Relaxed structures: Ta(110) on Ta2C(0001) (anti-CdI2 structure)

The metal film is strained to fit the substrate, and the learned potential PET-MAD placed it. DFT then relaxed the substrate's upper half and the film's two nearest planes, with the rest of the film rigid.

The substrate's slab alone (20 C and 40 Ta atoms), relaxed in r2SCAN+rVV10:
60
Lattice="-4.6542 2.6871 0 -7.757 -13.4356 0 0 0 27.9448" pbc="T T F"
Ta -10.858 -9.853 5.5
Ta -7.756 -9.854 5.5
Ta -9.307 -7.166 5.5
Ta -6.204 -7.166 5.5
Ta -7.756 -4.479 5.5
Ta -4.653 -4.479 5.5
Ta -6.204 -1.792 5.5
Ta -3.101 -1.792 5.5
Ta -4.653 0.895 5.5
Ta -1.55 0.895 5.5
C -9.308 -10.749 6.71
C -10.859 -8.062 6.71
C -7.756 -8.062 6.71
C -9.308 -5.375 6.71
C -6.205 -5.375 6.71
C -7.756 -2.688 6.71
C -4.654 -2.688 6.71
C -6.205 0 6.71
C -3.102 0 6.71
C -4.653 2.687 6.71
Ta -7.757 -11.644 7.956
Ta -9.308 -8.957 7.956
Ta -6.206 -8.957 7.956
Ta -7.757 -6.27 7.956
Ta -4.654 -6.27 7.956
Ta -6.206 -3.583 7.956
Ta -3.103 -3.583 7.956
Ta -4.654 -0.896 7.956
Ta -1.551 -0.896 7.956
Ta -3.103 1.791 7.956
Ta -10.855 -9.854 10.429
Ta -7.753 -9.854 10.429
Ta -9.304 -7.167 10.429
Ta -6.201 -7.167 10.429
Ta -7.753 -4.48 10.429
Ta -4.65 -4.479 10.429
Ta -6.201 -1.792 10.429
Ta -3.098 -1.792 10.429
Ta -4.65 0.895 10.429
Ta -1.547 0.895 10.429
C -9.304 -10.749 11.671
C -10.855 -8.062 11.671
C -7.753 -8.062 11.671
C -9.304 -5.375 11.671
C -6.201 -5.375 11.671
C -7.753 -2.688 11.671
C -4.65 -2.688 11.671
C -6.201 -0.001 11.671
C -3.098 -0.001 11.671
C -4.65 2.686 11.671
Ta -7.753 -11.645 12.883
Ta -9.305 -8.958 12.883
Ta -6.202 -8.958 12.883
Ta -7.753 -6.271 12.883
Ta -4.651 -6.271 12.883
Ta -6.202 -3.583 12.883
Ta -3.099 -3.583 12.883
Ta -4.651 -0.896 12.883
Ta -1.548 -0.896 12.883
Ta -3.099 1.791 12.883

The strained film alone (44 Ta atoms), relaxed in r2SCAN+rVV10:
44
Lattice="-4.6542 2.6871 0 -7.757 -13.4356 0 0 0 27.9448" pbc="T T F"
Ta -9.947 -11.42 15.211
Ta -7.126 -11.42 15.211
Ta -8.959 -8.733 15.211
Ta -6.139 -8.733 15.211
Ta -7.972 -6.046 15.211
Ta -5.151 -6.046 15.211
Ta -6.985 -3.359 15.211
Ta -4.164 -3.359 15.211
Ta -5.998 -0.672 15.211
Ta -3.177 -0.672 15.211
Ta -5.01 2.015 15.211
Ta -10.865 -10.077 17.468
Ta -8.044 -10.077 17.468
Ta -9.878 -7.39 17.468
Ta -7.057 -7.39 17.468
Ta -8.89 -4.703 17.468
Ta -6.07 -4.703 17.468
Ta -3.249 -4.703 17.468
Ta -5.082 -2.016 17.468
Ta -2.262 -2.016 17.468
Ta -4.095 0.671 17.468
Ta -1.274 0.671 17.468
Ta -9.949 -11.422 19.786
Ta -7.128 -11.422 19.786
Ta -8.961 -8.735 19.786
Ta -6.141 -8.735 19.786
Ta -7.974 -6.047 19.786
Ta -5.153 -6.047 19.786
Ta -6.987 -3.36 19.786
Ta -4.166 -3.36 19.786
Ta -6 -0.673 19.786
Ta -3.179 -0.673 19.786
Ta -5.012 2.014 19.786
Ta -10.865 -10.078 22.116
Ta -8.045 -10.078 22.116
Ta -9.878 -7.391 22.116
Ta -7.057 -7.391 22.116
Ta -8.891 -4.704 22.116
Ta -6.07 -4.704 22.116
Ta -3.249 -4.704 22.116
Ta -5.083 -2.017 22.116
Ta -2.262 -2.017 22.116
Ta -4.096 0.67 22.116
Ta -1.275 0.67 22.116
